Relaxed point defects in V2S2O11 (C2/c)

Each is one defect in a periodic cell, named by the atoms that it adds and removes. Nearby atoms may have rearranged, and its site needn't be the most stable one. Unless it was free, the lattice is the bulk crystal's, which may come from another functional.

O in place of one S atom (O67S11V12, charge -6), loosely relaxed in r2SCAN:
90
Lattice="-3.4483 0 9.1562 -7.5687 -8.0556 -0.0975 7.5687 -8.0556 0.0975" pbc="T T T"
O -2.408 -3.493 0.409
O -2.442 -8.917 0.466
O 5.157 -6.167 0.528
O -2.488 -6.121 0.732
S 1.922 -12.581 0.95
O -2.606 -11.54 0.881
S -5.658 -9.964 0.917
O 5.059 -8.8 0.958
S 1.91 -7.247 1.016
O 1.245 -11.263 1.124
O -6.418 -8.735 1.108
O 1.035 -13.673 1.168
O 1.149 -5.972 1.151
O 1.056 -8.376 1.311
O 1.092 -3.076 1.362
V -2.551 -4.914 1.755
O -4.49 -4.549 1.787
V -2.607 -10.297 1.863
O -4.499 -9.929 1.896
O 3.053 -7.192 1.934
V 5.096 -7.564 1.962
O -0.871 -4.669 2.234
O -0.873 -15.441 2.311
O -0.859 -10.175 2.313
O -4.62 -7.317 2.567
V 0.84 -10.187 2.734
V 0.816 -4.817 2.73
O 2.817 -9.83 2.772
O 2.741 -4.479 2.825
V -6.623 -7.48 2.869
O -2.864 -13.774 3.263
O -2.623 -8.412 3.282
O -2.764 -2.984 3.273
O -2.787 -6.001 3.358
O -2.924 -11.358 3.497
S -3.52 -7.303 3.537
S -3.66 -12.641 3.631
O 4.708 -8.631 3.572
S 3.967 -9.916 3.696
O 0.818 -6.04 3.748
O 0.96 -11.374 3.78
O -6.604 -6.164 3.797
O -6.626 -8.739 3.883
O 0.634 -8.759 4.075
O 0.566 -3.464 4.162
O -0.859 -12.586 4.564
O -3.987 -7.329 4.924
O -4.116 -12.721 5.03
O 3.489 -9.982 5.092
O -4.436 -4.645 5.241
O -4.292 -10.069 5.496
S 0.16 -8.842 5.499
O -0.62 -10.082 5.609
O 3.476 -7.368 5.584
S 0.115 -3.568 5.576
O -8.39 -7.612 5.672
O -0.614 -4.865 5.684
O -0.826 -12.586 5.844
O -0.636 -7.677 5.797
O -0.728 -2.464 5.922
V -4.466 -5.88 6.281
O -6.276 -11.712 6.358
O 1.337 -8.932 6.372
V -4.308 -11.313 6.482
O -6.011 -6.264 6.534
V 3.357 -8.616 6.571
O -2.605 -6.172 6.913
O -2.66 -11.438 6.991
O -2.666 -0.847 7.031
V -8.383 -8.407 7.071
O 1.081 -11.67 7.343
V -0.881 -11.306 7.287
O -6.468 -8.954 7.271
V -1.01 -5.929 7.312
O 1.016 -6.288 7.373
O -4.546 -13.174 7.872
O -4.629 -2.263 7.928
O -4.392 -7.957 8.008
O -4.464 -4.656 7.986
O -4.732 -10.338 8.117
O -0.8 -9.928 8.135
S -5.36 -8.983 8.228
O 2.906 -7.521 8.153
O -8.452 -7.267 8.216
S -5.34 -3.492 8.158
S 2.168 -6.241 8.275
O -1.004 -4.684 8.307
O -0.988 -12.6 8.73
O -8.578 -10.054 8.727
O -1.058 -7.304 8.779

O in place of one S atom (O67S11V12, charge +1, atomic moments summing to 0.9 μB), loosely relaxed in r2SCAN:
90
Lattice="-3.4483 0 9.1562 -7.5687 -8.0556 -0.0975 7.5687 -8.0556 0.0975" pbc="T T T"
O -2.343 -8.864 0.322
O -2.459 -3.444 0.442
O 5.25 -6.126 0.54
O -2.448 -11.45 0.746
S -5.567 -9.815 0.718
O 4.887 -8.744 0.843
O -6.187 -8.44 0.848
O -2.601 -6.063 0.896
S 1.87 -7.197 1.017
S 1.867 -12.555 1.088
O 1.076 -2.808 1.105
O 1.136 -5.893 1.15
O 1.057 -13.717 1.325
O 1.099 -11.299 1.294
O 1.032 -8.307 1.343
V -2.557 -10.223 1.727
O -4.438 -9.823 1.699
V 4.988 -7.562 1.884
O 3.056 -7.108 1.895
V -2.592 -4.829 1.88
O -4.527 -4.441 1.888
O -0.862 -15.59 2.177
O -0.902 -9.984 2.325
O -0.879 -4.615 2.275
V -6.7 -7.614 2.5
V 0.802 -4.862 2.742
O 2.71 -4.442 2.746
O -4.883 -7 2.849
V 0.738 -10.228 2.885
O 2.678 -9.866 2.923
O -2.827 -13.7 3.203
O -2.927 -11.287 3.349
O -2.848 -8.264 3.253
O -2.806 -2.939 3.312
O -6.614 -8.914 3.388
S -3.653 -12.571 3.516
O 4.605 -8.581 3.507
O -2.905 -5.851 3.501
S 3.916 -9.884 3.729
S -3.643 -7.148 3.652
O 0.757 -6.066 3.757
O 0.628 -11.426 3.909
O -7.259 -6.332 4.033
O 0.567 -8.785 4.226
O 0.634 -3.453 4.169
O -0.756 -14.758 4.848
O -4.1 -12.63 4.941
O -8.184 -8.068 5.139
O -4.025 -7.246 5.09
O 3.547 -9.911 5.181
O -4.136 -10.037 5.353
O -4.334 -4.649 5.445
O 3.321 -7.321 5.517
S 0.138 -8.785 5.642
S 0.229 -3.54 5.577
O -0.512 -4.799 5.775
O -0.629 -10.035 5.877
O -0.652 -2.415 5.912
O -0.647 -7.626 5.95
V -4.206 -11.26 6.341
O -6.22 -6.53 6.279
O -6.164 -11.592 6.364
O 1.359 -8.876 6.501
V 3.26 -8.527 6.526
V -4.268 -5.866 6.453
O -2.51 -11.529 6.812
V -8.402 -8.738 6.812
O -2.588 -5.892 6.968
O -2.541 -0.657 6.967
O -6.413 -8.982 7.136
O -7.187 -6.074 7.063
O 0.903 -11.506 7.4
O 1.059 -6.245 7.404
V -0.878 -5.843 7.42
V -0.965 -11.078 7.509
O -8.162 -7.083 7.469
O -4.464 -13.137 7.848
O -4.44 -7.773 7.829
O -4.525 -10.197 7.944
O -4.548 -2.454 7.855
O -4.871 -4.866 7.999
S -5.284 -8.911 8.08
O 2.962 -7.495 8.119
S -5.458 -3.506 8.191
S 2.247 -6.176 8.285
O -0.819 -4.629 8.426
O -8.449 -9.852 8.52
O -1.185 -9.88 8.499
O -1.103 -12.525 8.832
O -1.115 -7.245 8.755

O in place of one S atom (O67S11V12, charge +3, atomic moments summing to 0.9 μB), loosely relaxed in r2SCAN:
90
Lattice="-3.4483 0 9.1562 -7.5687 -8.0556 -0.0975 7.5687 -8.0556 0.0975" pbc="T T T"
O -2.407 -3.486 0.33
O -2.443 -8.825 0.493
O 5.323 -6.158 0.498
O -2.417 -6.081 0.706
O 5.134 -8.776 0.832
S 1.955 -12.526 0.906
O -2.56 -11.45 0.91
O 1.17 -13.828 0.957
S 1.908 -7.191 0.981
S -5.775 -9.978 1.12
O 1.069 -11.413 1.212
O 1.221 -5.879 1.188
O -6.513 -8.748 1.286
O 1.051 -8.294 1.299
O 1.023 -3.095 1.51
V -2.506 -4.89 1.739
O 3.146 -7.168 1.789
O -4.51 -4.554 1.756
O -4.51 -9.935 1.874
V 5.067 -7.58 1.855
V -2.579 -10.318 2.014
O -0.812 -15.333 2.269
O -0.873 -10.046 2.308
V -6.683 -6.878 2.319
O -0.873 -4.719 2.316
O 2.731 -9.834 2.698
O -4.827 -7.398 2.668
V 0.821 -10.149 2.823
V 0.838 -4.85 2.781
O 2.805 -4.508 2.885
O -2.828 -3.002 3.185
O -2.752 -13.805 3.322
O -2.953 -5.987 3.285
O 4.68 -8.641 3.424
O -2.781 -8.408 3.351
O -2.821 -11.389 3.534
O -6.679 -5.845 3.52
S -3.581 -12.693 3.641
S 3.925 -9.926 3.596
S -3.638 -7.272 3.551
O 0.85 -6.042 3.812
O 0.798 -11.296 3.899
O 0.579 -8.717 4.121
O 0.642 -3.407 4.205
O -7.044 -8.487 4.317
O 3.441 -9.944 4.998
O -4.094 -7.187 4.975
O -3.999 -12.733 5.083
O -7.896 -8.098 5.096
O -4.208 -4.511 5.189
O -4.316 -10.105 5.392
O 3.314 -7.354 5.358
S 0.143 -8.73 5.541
S 0.218 -3.563 5.61
O -0.464 -4.866 5.734
O -0.647 -9.983 5.758
O -0.642 -7.579 5.86
O -0.135 -13.833 5.983
O -0.679 -2.496 6.011
O -1.249 -13.334 6.09
V -4.086 -5.681 6.237
O -6.166 -11.672 6.411
V -4.246 -11.352 6.361
O 1.342 -8.856 6.411
V 3.246 -8.548 6.378
O -2.609 -0.791 6.727
O -2.501 -5.838 6.823
O -2.585 -11.272 6.934
O -5.532 -7.017 6.982
O 0.928 -11.497 7.282
O -6.609 -9.245 7.345
V -0.914 -10.953 7.395
V -8.635 -8.991 7.36
O 1.109 -6.267 7.365
V -0.771 -5.851 7.392
O -4.711 -7.725 7.748
O -4.444 -13.098 7.835
O -4.758 -4.763 7.793
O -4.572 -2.345 7.785
O -8.464 -7.565 8.034
O 3.051 -7.466 8.012
O -4.532 -10.165 8.129
S -5.428 -3.455 8.067
S 2.316 -6.191 8.24
S -5.541 -9.159 8.299
O -0.721 -4.643 8.403
O -0.939 -9.808 8.47
O -1.014 -12.473 8.684
O -1.163 -7.222 8.689
O -8.863 -10.091 8.785

O in place of one S atom (O67S11V12, charge -1, atomic moments summing to 0.9 μB), loosely relaxed in r2SCAN:
90
Lattice="-3.4483 0 9.1562 -7.5687 -8.0556 -0.0975 7.5687 -8.0556 0.0975" pbc="T T T"
O -2.35 -8.847 0.356
O -2.444 -3.46 0.48
O 5.219 -6.116 0.589
O -2.522 -11.441 0.734
S -5.62 -9.978 0.832
O -2.518 -6.059 0.825
O 5.031 -8.729 0.921
S 1.886 -12.612 1.042
O -6.351 -8.657 1
S 1.862 -7.202 0.997
O 1.159 -5.887 1.148
O 1.089 -13.789 1.225
O 1.097 -11.372 1.27
O 0.999 -8.294 1.343
O 1.079 -3 1.334
V -2.571 -10.227 1.738
O -4.458 -9.875 1.793
V -2.567 -4.858 1.847
V 5.016 -7.528 1.946
O 3.058 -7.151 1.863
O -4.523 -4.521 1.867
O -0.849 -15.459 2.342
O -0.884 -10.041 2.274
O -0.877 -4.662 2.315
V -6.692 -7.648 2.549
O -4.755 -7.206 2.651
V 0.832 -4.842 2.748
V 0.766 -10.214 2.845
O 2.681 -9.861 2.797
O 2.768 -4.479 2.773
O -2.793 -13.743 3.246
O -2.746 -8.358 3.294
O -2.846 -2.955 3.285
O -2.865 -11.332 3.377
O -2.889 -5.939 3.44
O 4.576 -8.599 3.509
S -3.612 -12.605 3.558
O -6.668 -8.8 3.626
S -3.605 -7.246 3.581
S 3.871 -9.899 3.705
O 0.83 -6.07 3.741
O 0.696 -11.389 3.898
O -6.611 -6.081 3.879
O 0.538 -8.805 4.2
O 0.664 -3.482 4.17
O -0.089 -13.822 4.624
O -4.062 -12.657 4.974
O -4.088 -7.286 4.988
O 3.399 -9.942 5.095
O -4.412 -4.652 5.317
O -4.192 -10.081 5.367
O -8.367 -7.907 5.42
S 0.126 -8.813 5.633
O 3.465 -7.317 5.584
S 0.204 -3.577 5.58
O -0.468 -4.9 5.722
O -0.645 -10.081 5.852
O -0.711 -7.676 5.911
O -0.68 -2.517 5.928
O -7.26 -5.513 6.059
V -4.366 -5.861 6.327
O -6.163 -11.661 6.36
V -4.254 -11.28 6.39
O -6.257 -6.28 6.415
O 1.308 -8.866 6.491
V 3.331 -8.55 6.575
O -2.54 -11.53 6.853
V -8.421 -8.503 6.93
O -2.648 -5.961 6.866
O -2.693 -0.868 7.001
O -6.48 -9.023 7.187
V -0.958 -5.875 7.337
O 0.928 -11.469 7.446
V -0.967 -11.09 7.494
O 1.009 -6.251 7.453
O -4.53 -7.74 7.795
O -4.532 -13.113 7.892
O -8.436 -7.229 7.923
O -4.543 -10.167 7.961
O -4.743 -4.748 7.969
O -4.593 -2.335 7.961
S -5.344 -8.893 8.088
O 2.934 -7.467 8.175
S -5.428 -3.463 8.22
S 2.205 -6.186 8.315
O -0.944 -4.654 8.339
O -1.186 -9.891 8.487
O -8.588 -10.036 8.641
O -1.165 -7.267 8.732
O -1.048 -12.532 8.804

O in place of one S atom (O67S11V12, charge -3, atomic moments summing to 0.9 μB), loosely relaxed in r2SCAN:
90
Lattice="-3.4483 0 9.1562 -7.5687 -8.0556 -0.0975 7.5687 -8.0556 0.0975" pbc="T T T"
O -2.399 -8.924 0.449
O -2.486 -3.5 0.38
O 5.171 -6.139 0.525
O -2.4 -6.107 0.727
S 1.936 -12.638 0.937
O -2.615 -11.508 0.86
S -5.617 -9.949 0.945
O 4.997 -8.799 0.888
S 1.911 -7.209 1.026
O 1.117 -13.801 1.056
O -6.367 -8.711 1.13
O 1.186 -11.38 1.204
O 1.181 -5.907 1.182
O 1.049 -8.32 1.337
O 1.143 -3.057 1.371
V -2.596 -10.271 1.844
V -2.52 -4.909 1.751
O -4.476 -4.601 1.764
O -4.456 -9.903 1.933
V 5.068 -7.585 1.908
O 3.073 -7.158 1.928
O -0.874 -15.501 2.229
O -0.847 -4.621 2.233
O -0.851 -10.132 2.254
O -4.643 -7.26 2.582
V -6.649 -7.377 2.741
V 0.839 -4.798 2.737
V 0.809 -10.243 2.794
O 2.728 -9.884 2.84
O 2.794 -4.488 2.869
O -2.622 -8.381 3.221
O -2.756 -13.744 3.306
O -2.783 -5.971 3.333
O -2.807 -2.997 3.269
O -2.845 -11.338 3.502
O 4.65 -8.643 3.516
S -3.51 -7.281 3.519
O -6.77 -5.902 3.517
S -3.585 -12.626 3.646
S 3.938 -9.929 3.716
O 0.795 -6.006 3.763
O 0.743 -11.386 3.879
O -6.686 -8.489 3.896
O 0.542 -8.797 4.111
O 0.614 -3.421 4.15
O -3.939 -7.324 4.915
O -4.023 -12.696 5.065
O 3.51 -9.968 5.129
O -4.545 -4.655 5.149
O -0.314 -13.949 5.31
O -4.29 -10.092 5.464
O -0.965 -12.963 5.589
S 0.161 -8.8 5.55
O 3.645 -7.369 5.629
S 0.157 -3.544 5.565
O -8.459 -7.804 5.69
O -0.564 -4.833 5.677
O -0.6 -10.082 5.779
O -0.689 -7.683 5.839
O -0.669 -2.437 5.933
V -4.453 -5.852 6.224
O -6.211 -11.696 6.339
O 1.356 -8.845 6.381
V -4.296 -11.312 6.469
O -5.966 -6.353 6.502
V 3.405 -8.599 6.611
O -2.571 -11.383 6.938
O -2.606 -6.063 6.889
V -8.388 -8.512 7.176
O -2.661 -0.911 7.163
O 0.962 -11.603 7.313
O -6.446 -8.976 7.271
V -1.013 -5.859 7.324
V -0.897 -11.079 7.416
O 1.016 -6.24 7.37
O -4.529 -13.138 7.866
O -4.569 -4.629 7.913
O -4.722 -2.233 7.92
O -4.348 -7.974 7.98
O -4.689 -10.354 8.078
O 2.91 -7.486 8.143
S -5.416 -3.465 8.135
S -5.32 -8.985 8.209
O -8.395 -7.276 8.2
S 2.174 -6.202 8.267
O -1.008 -4.614 8.313
O -0.928 -9.887 8.445
O -0.994 -12.537 8.702
O -8.509 -10.018 8.761
O -1.086 -7.251 8.776

V in place of one O atom (O65S12V13, charge +1), loosely relaxed in r2SCAN:
90
Lattice="-3.4483 0 9.1562 -7.5687 -8.0556 -0.0975 7.5687 -8.0556 0.0975" pbc="T T T"
O -2.44 -8.833 0.448
O -2.23 -3.43 0.366
O 5.316 -6.209 0.452
O -2.505 -6.074 0.612
O -2.566 -11.477 0.811
S 1.939 -12.577 0.948
O 5.282 -8.839 0.884
S -5.804 -9.964 1.044
S 1.985 -7.259 0.999
O 1.243 -11.271 1.142
O 1.285 -5.969 1.216
O 1.107 -13.691 1.291
O -6.526 -8.71 1.25
O 1.158 -8.382 1.338
O 0.991 -3.078 1.426
V -2.527 -4.914 1.677
O -4.409 -4.472 1.718
V -2.563 -10.272 1.834
O -4.539 -9.933 1.785
V 5.125 -7.542 1.758
O 3.218 -7.233 1.851
O -0.867 -10.098 2.262
O -0.858 -4.784 2.253
O -0.885 -15.334 2.384
V 0.83 -10.209 2.735
O -4.826 -7.257 2.672
O 2.861 -9.86 2.784
V -6.746 -7.425 2.849
V 0.798 -4.914 2.802
O 2.807 -4.605 2.88
O -2.817 -8.455 3.257
O -2.872 -6.033 3.279
O -2.668 -2.983 3.257
O -2.825 -11.454 3.46
S -3.612 -7.292 3.539
O -2.838 -13.887 3.605
O 4.751 -8.614 3.626
S -3.649 -12.639 3.728
S 3.976 -10.017 3.703
O 0.86 -11.411 3.756
O 0.738 -6.117 3.817
O -6.88 -8.562 3.952
O -6.895 -5.998 4.033
O 0.618 -8.818 4.119
O 0.638 -3.48 4.176
O -4.046 -7.282 4.96
O -4.126 -12.622 5.124
O 3.5 -10.077 5.103
V 4.649 -7.394 5.1
O 2.924 -7.331 5.214
O -4.177 -4.683 5.23
O -4.298 -9.998 5.395
S 0.162 -8.855 5.536
S -7.439 -6.153 5.516
S 0.176 -3.528 5.592
O -0.574 -10.146 5.707
O -0.544 -4.823 5.746
O -0.672 -7.728 5.844
O -0.649 -12.997 5.909
O -0.686 -2.411 5.901
V -4.267 -5.841 6.296
O -6.226 -11.603 6.4
O 1.33 -8.93 6.441
V 3.265 -8.648 6.437
O -6.164 -6.185 6.353
O -2.274 -0.351 6.421
V -4.286 -11.167 6.459
O -2.597 -11.321 6.893
O -2.589 -6.081 6.861
O 1.098 -11.531 7.334
V -0.869 -11.199 7.312
O -6.576 -8.963 7.279
O 1.08 -6.252 7.342
V -0.916 -5.903 7.324
V -8.448 -8.773 7.433
O -4.501 -13.042 7.847
O -4.445 -2.272 7.784
O -4.58 -7.728 7.885
O 3.114 -7.39 7.926
O -4.514 -4.689 7.872
O -4.653 -10.142 8.049
S -5.271 -3.431 8.093
S -5.386 -8.856 8.213
S 2.29 -6.169 8.163
O -8.441 -7.457 8.314
O -0.929 -4.692 8.341
O -0.843 -10.015 8.356
O -1.076 -12.633 8.686
O -8.93 -10.014 8.691
O -1.043 -7.3 8.736

V in place of one O atom (O65S12V13, charge +3, atomic moments summing to 1.9 μB), loosely relaxed in r2SCAN:
90
Lattice="-3.4483 0 9.1562 -7.5687 -8.0556 -0.0975 7.5687 -8.0556 0.0975" pbc="T T T"
O -2.521 -8.873 0.29
O -2.394 -3.486 0.428
O 5.27 -6.204 0.553
V -3.798 -7.45 0.707
O -2.213 -11.633 0.756
S -5.586 -9.856 0.835
O 4.868 -8.807 0.806
O -2.903 -6.055 0.824
S 1.858 -7.275 1.038
S 1.89 -12.552 1.082
O -5.694 -8.315 1.121
O 0.985 -11.397 1.236
O 1.127 -6.004 1.255
O 0.802 -2.487 1.293
O 1.253 -13.839 1.393
O 1.062 -8.424 1.358
O -4.425 -10.259 1.656
V -2.508 -10.493 1.793
V 4.941 -7.625 1.841
O 3.077 -7.207 1.908
O -4.556 -4.311 1.915
V -2.577 -4.543 2.04
O -0.83 -15.69 2.157
O -0.949 -9.936 2.329
O -0.871 -4.661 2.293
O -3.414 -7.977 2.637
V -6.815 -7.382 2.611
V 0.749 -10.181 2.838
O 2.717 -9.899 2.886
V 0.784 -4.955 2.888
O 2.721 -4.617 2.893
O -2.742 -2.96 3.234
O -2.793 -13.879 3.285
O -2.858 -11.471 3.365
O -2.906 -5.76 3.394
O 4.662 -8.641 3.492
S -4.009 -6.874 3.52
S -3.617 -12.754 3.607
O -6.504 -8.584 3.602
S 3.934 -9.911 3.71
O 0.66 -11.387 3.846
O 0.63 -6.134 3.914
O -7.116 -6.057 3.952
O 0.582 -8.814 4.207
O 0.59 -3.45 4.227
O -3.988 -12.743 5.047
O -3.907 -7.273 4.959
O 3.608 -10.01 5.145
O -4.139 -10.13 5.349
S -7.429 -6.182 5.419
O -4.21 -4.658 5.416
O -8.139 -7.515 5.538
O 3.245 -7.415 5.458
S 0.146 -8.87 5.635
S 0.205 -3.492 5.647
O -0.588 -10.149 5.821
O -0.708 -13.17 5.931
O -0.59 -4.714 5.878
O -0.642 -7.73 5.978
O -0.621 -2.308 5.96
O -6.185 -6.297 6.187
O -6.172 -11.61 6.416
V -4.207 -11.328 6.373
V -4.234 -5.882 6.414
O 1.378 -8.984 6.48
V 3.245 -8.582 6.511
O -2.562 -11.459 6.941
O -2.577 -6.01 6.944
O -2.529 -0.618 6.878
O -6.392 -9.017 7.041
V -8.414 -8.688 6.994
O 1.005 -11.637 7.388
V -0.886 -11.221 7.436
O 1.036 -6.271 7.426
V -0.89 -5.87 7.461
O -4.474 -13.173 7.867
O -4.521 -7.718 7.864
O -4.5 -2.454 7.856
O -4.528 -10.149 8.015
S -5.3 -8.909 8.006
O -4.706 -4.879 8.022
O 2.958 -7.534 8.089
O -8.07 -7.49 8.158
S -5.366 -3.55 8.172
S 2.244 -6.222 8.277
O -0.94 -10.031 8.464
O -0.91 -4.698 8.517
O -8.64 -9.95 8.574
O -1.086 -12.633 8.84
O -1.143 -7.306 8.778

V in place of one O atom (O65S12V13, charge +5), loosely relaxed in r2SCAN:
90
Lattice="-3.4483 0 9.1562 -7.5687 -8.0556 -0.0975 7.5687 -8.0556 0.0975" pbc="T T T"
O -2.471 -8.787 0.241
O -2.409 -3.497 0.445
O 5.282 -6.234 0.558
O -2.233 -11.682 0.734
V -3.76 -7.5 0.667
S -5.568 -9.862 0.804
O 4.797 -8.832 0.782
O -2.982 -6.063 0.782
O -5.762 -8.343 1.045
S 1.92 -12.569 1.116
S 1.827 -7.278 1.058
O 1.016 -11.421 1.287
O 1.102 -5.972 1.301
O 0.885 -2.586 1.281
O 1.305 -13.864 1.443
O 1.017 -8.404 1.394
O -4.366 -10.169 1.637
V -2.519 -10.571 1.802
V 4.912 -7.653 1.813
O 3.048 -7.19 1.914
O -4.502 -4.33 1.936
O -0.871 -15.789 2.142
V -2.526 -4.45 2.071
O -0.882 -4.61 2.237
O -0.981 -9.935 2.299
O -3.681 -7.804 2.557
V -6.87 -7.397 2.572
V 0.695 -10.207 2.861
V 0.897 -4.933 2.892
O 2.741 -4.592 2.909
O 2.69 -9.963 2.956
O -2.731 -2.974 3.246
O -2.812 -13.943 3.292
O -2.811 -11.529 3.383
O -2.796 -5.732 3.36
O 4.634 -8.66 3.489
S -3.578 -12.797 3.648
O -6.478 -8.564 3.573
S -4.035 -6.684 3.582
S 3.916 -9.914 3.743
O 0.55 -11.405 3.867
O -7.209 -6.084 3.928
O 0.761 -6.09 3.935
O 0.54 -8.821 4.212
O 0.517 -3.456 4.16
O -3.82 -7.231 4.95
O -3.974 -12.776 5.065
O 3.668 -10.027 5.191
O -4.066 -10.139 5.348
S -7.433 -6.173 5.411
O -4.205 -4.633 5.416
O 3.194 -7.445 5.453
S 0.104 -8.871 5.64
O -8.155 -7.507 5.597
S 0.19 -3.498 5.614
O -0.622 -10.143 5.849
O -0.594 -4.712 5.865
O -0.635 -2.299 5.919
O -0.699 -13.166 5.951
O -0.649 -7.716 5.994
O -6.161 -6.297 6.121
O -6.163 -11.585 6.331
V -4.182 -11.319 6.386
V -4.219 -5.855 6.422
O 1.361 -9.006 6.478
V 3.179 -8.596 6.521
O -2.495 -0.618 6.924
O -2.562 -11.489 6.975
O -6.366 -8.992 6.997
V -8.419 -8.748 6.952
O -2.569 -5.95 6.96
O 1.002 -11.623 7.402
O 1.028 -6.293 7.438
V -0.891 -11.223 7.474
V -0.886 -5.858 7.483
O -4.455 -7.709 7.771
O -4.484 -13.176 7.866
S -5.259 -8.877 7.933
O -4.503 -2.447 7.889
O -4.524 -10.138 8.003
O -4.718 -4.878 8.038
O 2.968 -7.545 8.081
O -7.931 -7.499 8.222
S -5.369 -3.549 8.173
S 2.244 -6.228 8.277
O -8.594 -9.969 8.547
O -0.966 -10.031 8.495
O -0.871 -4.687 8.537
O -1.206 -7.287 8.796
O -1.072 -12.643 8.873

V in place of one O atom (O65S12V13, charge +7), loosely relaxed in r2SCAN:
90
Lattice="-3.4483 0 9.1562 -7.5687 -8.0556 -0.0975 7.5687 -8.0556 0.0975" pbc="T T T"
O -2.482 -8.771 0.229
O -2.552 -3.601 0.411
V -3.921 -7.608 0.58
O 5.285 -6.287 0.57
O -2.795 -11.54 0.712
S -5.649 -9.598 0.783
O 4.822 -8.886 0.799
O -6.002 -8.104 0.803
S 1.965 -12.545 1.056
O 1.144 -11.333 1.094
S 1.853 -7.327 1.1
O -3.155 -6.261 1.235
O 1.065 -8.498 1.309
O 1.173 -13.744 1.385
O 1.052 -6.077 1.399
O 1.007 -2.455 1.423
O -4.342 -9.394 1.629
V -2.617 -10.428 1.811
V 4.929 -7.718 1.841
V -2.582 -4.485 1.939
O -0.926 -10.205 2.01
O 3.05 -7.258 1.986
O -4.554 -4.393 1.997
O -0.881 -15.859 2.247
O -0.972 -4.704 2.184
V -6.936 -7.126 2.521
V 0.716 -10.278 2.658
O 2.704 -9.983 2.87
V 0.858 -5 2.937
O 2.644 -4.532 2.877
O -2.848 -13.818 3.24
O -2.798 -3.126 3.296
O -2.975 -11.39 3.364
O -6.087 -8.127 3.41
O 4.675 -8.785 3.505
O -2.434 -8.589 3.476
S -3.655 -12.714 3.619
O 0.634 -11.45 3.704
S 3.881 -10.001 3.719
O -2.101 -6.186 3.859
O 0.169 -14.004 4.023
O 0.405 -8.863 3.971
O 0.829 -6.1 4.048
O 0.37 -3.494 4.15
S -2.45 -7.472 4.353
O -4.059 -12.734 5.034
O 3.517 -10.052 5.166
O -3.571 -7.477 5.292
O -4.071 -4.792 5.322
O -4.098 -10.128 5.385
S -0.026 -8.934 5.375
O 3.265 -7.405 5.362
S -7.441 -6.123 5.407
O -1.052 -7.787 5.544
O -8.166 -7.477 5.581
S 0.119 -3.491 5.608
O -0.687 -10.202 5.68
O -0.699 -2.241 5.873
O -6.115 -6.315 5.974
O -0.706 -4.635 5.981
O -0.666 -13.155 6.087
O -6.229 -11.536 6.298
O 1.096 -8.696 6.284
V -4.233 -11.319 6.4
V 3.133 -8.548 6.418
V -4.186 -5.924 6.412
V -8.45 -8.769 6.829
O -2.536 -0.601 6.854
O -2.596 -11.526 6.973
O -6.419 -8.986 7
O -2.598 -5.885 7.13
O 1.029 -11.507 7.319
V -0.923 -11.256 7.387
O 0.912 -6.173 7.482
V -0.954 -5.677 7.68
O -4.489 -7.722 7.765
O -4.527 -13.19 7.877
S -5.296 -8.884 7.936
O -4.588 -10.163 8.003
O 2.799 -7.565 7.955
O -4.79 -4.882 7.991
O -4.5 -2.433 7.997
S -5.381 -3.545 8.106
O -7.804 -7.33 8.168
O -0.984 -10.013 8.347
S 2.161 -6.211 8.276
O -8.621 -9.843 8.556
O -1.004 -4.516 8.734
O -0.938 -12.669 8.852
O -1.136 -7.21 8.854

V in place of one O atom (O65S12V13, charge +2, atomic moments summing to 2.8 μB), loosely relaxed in r2SCAN:
90
Lattice="-3.4483 0 9.1562 -7.5687 -8.0556 -0.0975 7.5687 -8.0556 0.0975" pbc="T T T"
O -2.55 -8.898 0.305
O -2.37 -3.427 0.418
O 5.253 -6.195 0.555
V -3.838 -7.446 0.687
O -2.219 -11.626 0.755
O 4.902 -8.8 0.811
S -5.586 -9.871 0.861
O -2.839 -6.041 0.876
S 1.876 -7.282 1.028
S 1.893 -12.556 1.063
O 0.988 -11.401 1.222
O -5.714 -8.339 1.162
O 1.143 -6.01 1.242
O 1.071 -8.427 1.344
O 0.803 -2.511 1.314
O 1.266 -13.846 1.379
O -4.428 -10.276 1.688
V -2.501 -10.478 1.786
V 4.967 -7.624 1.854
O 3.085 -7.218 1.904
O -4.539 -4.293 1.869
V -2.564 -4.616 1.977
O -0.812 -15.655 2.173
O -0.939 -9.938 2.326
O -0.867 -4.718 2.265
O -3.428 -7.973 2.668
V -6.788 -7.376 2.654
V 0.766 -10.178 2.833
O 2.719 -9.889 2.876
V 0.795 -4.972 2.88
O 2.736 -4.627 2.882
O -2.752 -2.973 3.234
O -2.782 -13.872 3.289
O -2.852 -11.465 3.365
O -2.984 -5.724 3.444
O 4.667 -8.642 3.486
S -4.023 -6.867 3.532
S -3.608 -12.748 3.606
O -6.521 -8.594 3.634
S 3.948 -9.926 3.7
O 0.685 -11.387 3.84
O 0.66 -6.157 3.904
O -7.075 -6.037 3.972
O 0.587 -8.816 4.198
O 0.594 -3.485 4.203
O -3.991 -12.74 5.041
O -3.968 -7.258 4.987
O 3.593 -10 5.129
O -4.153 -10.127 5.353
S -7.437 -6.176 5.436
O -4.233 -4.637 5.439
O -8.134 -7.491 5.537
O 3.26 -7.406 5.461
S 0.149 -8.87 5.629
S 0.191 -3.504 5.623
O -0.592 -10.151 5.804
O -0.7 -13.136 5.917
O -0.583 -4.745 5.856
O -0.625 -2.332 5.923
O -0.655 -7.735 5.957
O -6.2 -6.269 6.227
O -6.176 -11.625 6.386
V -4.215 -11.329 6.374
V -4.257 -5.876 6.415
O 1.363 -8.973 6.478
V 3.268 -8.584 6.506
O -2.569 -11.457 6.931
O -2.59 -6.021 6.946
O -2.556 -0.608 6.898
O -6.395 -9.022 7.046
V -8.423 -8.694 7.033
O 1.007 -11.624 7.381
V -0.882 -11.222 7.411
O 1.024 -6.266 7.423
V -0.905 -5.87 7.439
O -4.491 -2.446 7.811
O -4.49 -13.171 7.865
O -4.541 -7.725 7.905
O -4.537 -10.159 8.02
S -5.318 -8.92 8.023
O -4.704 -4.863 8.031
O 2.94 -7.529 8.095
O -8.025 -7.447 8.209
S -5.361 -3.529 8.169
S 2.231 -6.225 8.279
O -0.93 -10.033 8.446
O -0.917 -4.695 8.496
O -8.638 -9.964 8.604
O -1.096 -12.63 8.814
O -1.127 -7.311 8.769
